Relaxed crystal structures

ZrO(C2O4) (P4/nmm), relaxed in r2SCAN+rVV10:
{"group": "P4/nmm", "origin": 2, "cell": {"a": 6.381, "c": 4.88}, "sites": [["Zr", "2c", 0.25, 0.25, 0.1426], ["C", "4f", 0.75, 0.25, 0.346], ["O", "2c", 0.25, 0.25, 0.7736], ["O", "8i", 0.25, 0.5755, 0.2306]]}

ZrO(C2O4) (C2/c), relaxed in r2SCAN+rVV10:
{"group": "I2/a", "cell": {"a": 10.856, "b": 9.622, "c": 3.948, "beta": 105.12}, "sites": [["Zr", "4e", 0.25, 0.1085, 0], ["O", "4e", 0.25, 0.33, 0], ["C", "8f", -0.032, 0.0615, -0.1103], ["O", "8f", 0.0404, 0.1386, -0.2272], ["O", "8f", 0.1501, -0.0719, 0.1551]]}

ZrO(C2O4) (P-1), relaxed in r2SCAN+rVV10:
{"group": "P-1", "cell": {"a": 3.555, "b": 3.582, "c": 61.535, "alpha": 89.52, "beta": 88.96, "gamma": 89.81}, "sites": [["Zr", "2i", 0.2434, 0.247, 0.0211], ["Zr", "2i", 0.7301, 0.7412, 0.0635], ["Zr", "2i", 0.2142, 0.2334, 0.1055], ["Zr", "2i", 0.6896, 0.7068, 0.1475], ["O", "2i", 0.2487, 0.7494, 0.004], ["O", "2i", 0.2356, 0.7432, 0.0462], ["O", "2i", 0.2233, 0.7384, 0.0882], ["O", "2i", 0.2004, 0.7453, 0.1297], ["O", "2i", 0.738, 0.2443, 0.0384], ["O", "2i", 0.7255, 0.2387, 0.0808], ["O", "2i", 0.7093, 0.2405, 0.1234], ["O", "2i", 0.169, 0.6204, 0.1701], ["O", "2i", 0.5968, 0.195, 0.1653], ["C", "2i", 0.3162, 0.3305, 0.1803], ["O", "2i", 0.2565, 0.2005, 0.1976], ["O", "2i", 0.7427, 0.6949, 0.2238], ["C", "2i", -0.0836, 0.8718, 0.2357], ["O", "2i", 0.0899, 0.0483, 0.2477], ["O", "2i", 0.5796, 0.5428, 0.276], ["C", "2i", 0.3968, 0.361, 0.2877], ["O", "2i", 0.2143, 0.1796, 0.2995], ["O", "2i", 0.7073, 0.6773, 0.328], ["C", "2i", -0.1172, 0.8558, 0.3397], ["O", "2i", 0.0579, 0.0338, 0.3515], ["O", "2i", 0.5473, 0.5279, 0.38], ["C", "2i", 0.3642, 0.3458, 0.3917], ["O", "2i", 0.1815, 0.1642, 0.4034], ["O", "2i", 0.6739, 0.6613, 0.4321], ["C", "2i", -0.1476, 0.8426, 0.4435], ["O", "2i", 0.0299, 0.0229, 0.4551], ["C", "2i", 0.8006, 0.4998, 0.5], ["C", "2i", 0.4998, 0.8008, 0.5]]}

ZrO(C2O4) (P-1), relaxed in r2SCAN+rVV10:
{"group": "P-1", "cell": {"a": 3.612, "b": 3.499, "c": 63.919, "alpha": 88.16, "beta": 88.53, "gamma": 90.4}, "sites": [["Zr", "2i", 0.2406, 0.2378, 0.0207], ["Zr", "2i", 0.722, 0.7138, 0.0614], ["Zr", "2i", 0.2027, 0.1893, 0.1031], ["Zr", "2i", 0.6834, 0.6643, 0.1441], ["O", "2i", 0.2481, 0.7476, 0.0041], ["O", "2i", 0.2292, 0.7231, 0.0456], ["O", "2i", 0.2102, 0.6988, 0.0869], ["O", "2i", 0.1902, 0.6738, 0.1295], ["O", "2i", 0.7333, 0.2284, 0.0366], ["O", "2i", 0.7144, 0.2042, 0.0778], ["O", "2i", 0.6958, 0.1807, 0.1183], ["O", "2i", 0.669, 0.1562, 0.1594], ["O", "2i", 0.1582, 0.6638, 0.1828], ["C", "2i", 0.3226, 0.8469, 0.1943], ["O", "2i", 0.4841, 0.0192, 0.2063], ["O", "2i", -0.0258, 0.5049, 0.2335], ["C", "2i", 0.7863, 0.3189, 0.2448], ["O", "2i", 0.5983, 0.1329, 0.2561], ["O", "2i", 0.0856, 0.6166, 0.2837], ["C", "2i", 0.2636, 0.7893, 0.295], ["O", "2i", 0.4415, 0.9621, 0.3063], ["O", "2i", 0.9288, 0.4459, 0.3339], ["C", "2i", 0.7405, 0.2598, 0.3452], ["O", "2i", 0.5523, 0.0738, 0.3565], ["O", "2i", 0.0394, 0.5574, 0.3842], ["C", "2i", 0.2175, 0.7303, 0.3954], ["O", "2i", 0.3956, 0.9033, 0.4067], ["O", "2i", 0.8831, 0.3874, 0.4345], ["C", "2i", 0.6923, 0.1986, 0.4455], ["O", "2i", 0.5022, 0.0104, 0.4566], ["C", "2i", 0.3014, 0.5005, 0.5], ["C", "2i", 0.0004, 0.8002, 0.5]]}

ZrO(C2O4) (P-1), relaxed in r2SCAN+rVV10:
{"group": "P-1", "cell": {"a": 9.358, "b": 5.65, "c": 3.912, "alpha": 74, "beta": 91.04, "gamma": 88.96}, "sites": [["Zr", "2i", -0.2, 0.1191, -0.071], ["O", "2i", -0.1699, 0.1352, 0.4313], ["O", "2i", 0.0506, 0.2145, -0.0461], ["O", "2i", -0.1703, 0.5267, -0.1935], ["C", "2i", 0.0651, 0.412, 0.0449], ["O", "2i", -0.3485, -0.1873, 0.1086], ["O", "2i", -0.4185, 0.2795, -0.168], ["C", "2i", -0.4797, -0.1362, 0.0804]]}

ZrO(C2O4) (C2/c), relaxed in r2SCAN+rVV10:
{"group": "C2/c", "cell": {"a": 17.215, "b": 6.944, "c": 7.838, "beta": 107.64}, "sites": [["Zr", "8f", 0.0802, -0.0371, 0.1766], ["O", "8f", -0.0491, -0.038, 0.0869], ["O", "8f", 0.0547, 0.2754, 0.1998], ["O", "8f", 0.0541, 0.6577, 0.1976], ["C", "4e", 0, 0.3551, 0.25], ["C", "4e", 0, 0.5779, 0.25], ["C", "8f", 0.2122, 0.1844, 0.4867], ["O", "8f", 0.1932, 0.0816, 0.3483], ["O", "8f", 0.1775, 0.1923, 0.6049]]}

ZrO(C2O4) (Cccm), relaxed in r2SCAN+rVV10:
{"group": "Cccm", "cell": {"a": 13.747, "b": 3.959, "c": 17.043}, "sites": [["Zr", "8k", 0.25, 0.25, 0.1719], ["O", "8k", 0.25, 0.25, 0.2979], ["C", "8g", 0.0554, 0, 0.25], ["O", "16m", 0.0954, 0.1775, 0.198], ["C", "8l", 0.2062, 0.369, 0], ["O", "16m", 0.1749, 0.4568, 0.0659]]}

ZrO(C2O4) (R-3m), relaxed in r2SCAN+rVV10:
{"group": "R-3m", "cell": {"a": 10.567, "c": 24.461}, "sites": [["Zr", "18h", 0.1164, -0.1164, 0.0545], ["O", "18h", -0.0987, 0.0987, 0.0342], ["C", "18h", -0.137, 0.137, 0.1441], ["C", "18f", 0.4267, 0, 0], ["O", "36i", -0.2217, 0.0091, 0.1283], ["O", "36i", 0.4135, 0.0796, -0.0348]]}

ZrO(C2O4) (C2/c), relaxed in HSE06+D3:
{"group": "I2/a", "cell": {"a": 10.771, "b": 9.832, "c": 3.945, "beta": 103.71}, "sites": [["Zr", "4e", 0.25, 0.113, 0], ["O", "4e", 0.25, 0.3276, 0], ["C", "8f", -0.0323, 0.0598, -0.1084], ["O", "8f", 0.0404, 0.1388, -0.2148], ["O", "8f", 0.1507, -0.0646, 0.1594]]}

ZrO(C2O4) (P-1), relaxed in HSE06+D3:
{"group": "P-1", "cell": {"a": 3.595, "b": 3.478, "c": 67.614, "alpha": 88.23, "beta": 88.48, "gamma": 90.28}, "sites": [["Zr", "2i", 0.2403, 0.2384, 0.0193], ["Zr", "2i", 0.7213, 0.7156, 0.0573], ["Zr", "2i", 0.2015, 0.1922, 0.0961], ["Zr", "2i", 0.6819, 0.6684, 0.1346], ["O", "2i", 0.2482, 0.7479, 0.0036], ["O", "2i", 0.2288, 0.7246, 0.0422], ["O", "2i", 0.2095, 0.7015, 0.0808], ["O", "2i", 0.1889, 0.6775, 0.1208], ["O", "2i", 0.7327, 0.2293, 0.0344], ["O", "2i", 0.7136, 0.2063, 0.0727], ["O", "2i", 0.6944, 0.184, 0.1104], ["O", "2i", 0.6704, 0.1605, 0.149], ["O", "2i", 0.1619, 0.6708, 0.1733], ["C", "2i", 0.326, 0.848, 0.1844], ["O", "2i", 0.488, 0.0174, 0.1958], ["O", "2i", -0.0245, 0.5014, 0.2247], ["C", "2i", 0.7954, 0.3232, 0.2361], ["O", "2i", 0.6153, 0.1449, 0.2474], ["O", "2i", 0.1012, 0.6279, 0.2769], ["C", "2i", 0.2698, 0.7922, 0.2883], ["O", "2i", 0.4384, 0.9565, 0.2997], ["O", "2i", 0.924, 0.4391, 0.3292], ["C", "2i", 0.7441, 0.2612, 0.3406], ["O", "2i", 0.5643, 0.0832, 0.3519], ["O", "2i", 0.0497, 0.5655, 0.3814], ["C", "2i", 0.2184, 0.7298, 0.3928], ["O", "2i", 0.387, 0.8941, 0.4042], ["O", "2i", 0.8715, 0.3754, 0.4336], ["C", "2i", 0.6901, 0.1959, 0.4448], ["O", "2i", 0.5094, 0.0169, 0.4561], ["C", "2i", 0.3002, 0.5004, 0.5], ["C", "2i", 0.0003, 0.7996, 0.5]]}

ZrO(C2O4) (Pnma), relaxed in r2SCAN+rVV10:
{"group": "Pnma", "cell": {"a": 5.753, "b": 10.806, "c": 5.177}, "sites": [["Zr", "4c", 0.2359, 0.25, 0.0127], ["C", "8d", 0.0956, 0.5234, 0.089], ["O", "4c", 0.0371, 0.25, 0.3222], ["O", "8d", 0.0736, 0.6334, 0.1723], ["O", "8d", 0.2429, 0.5493, 0.6364]]}
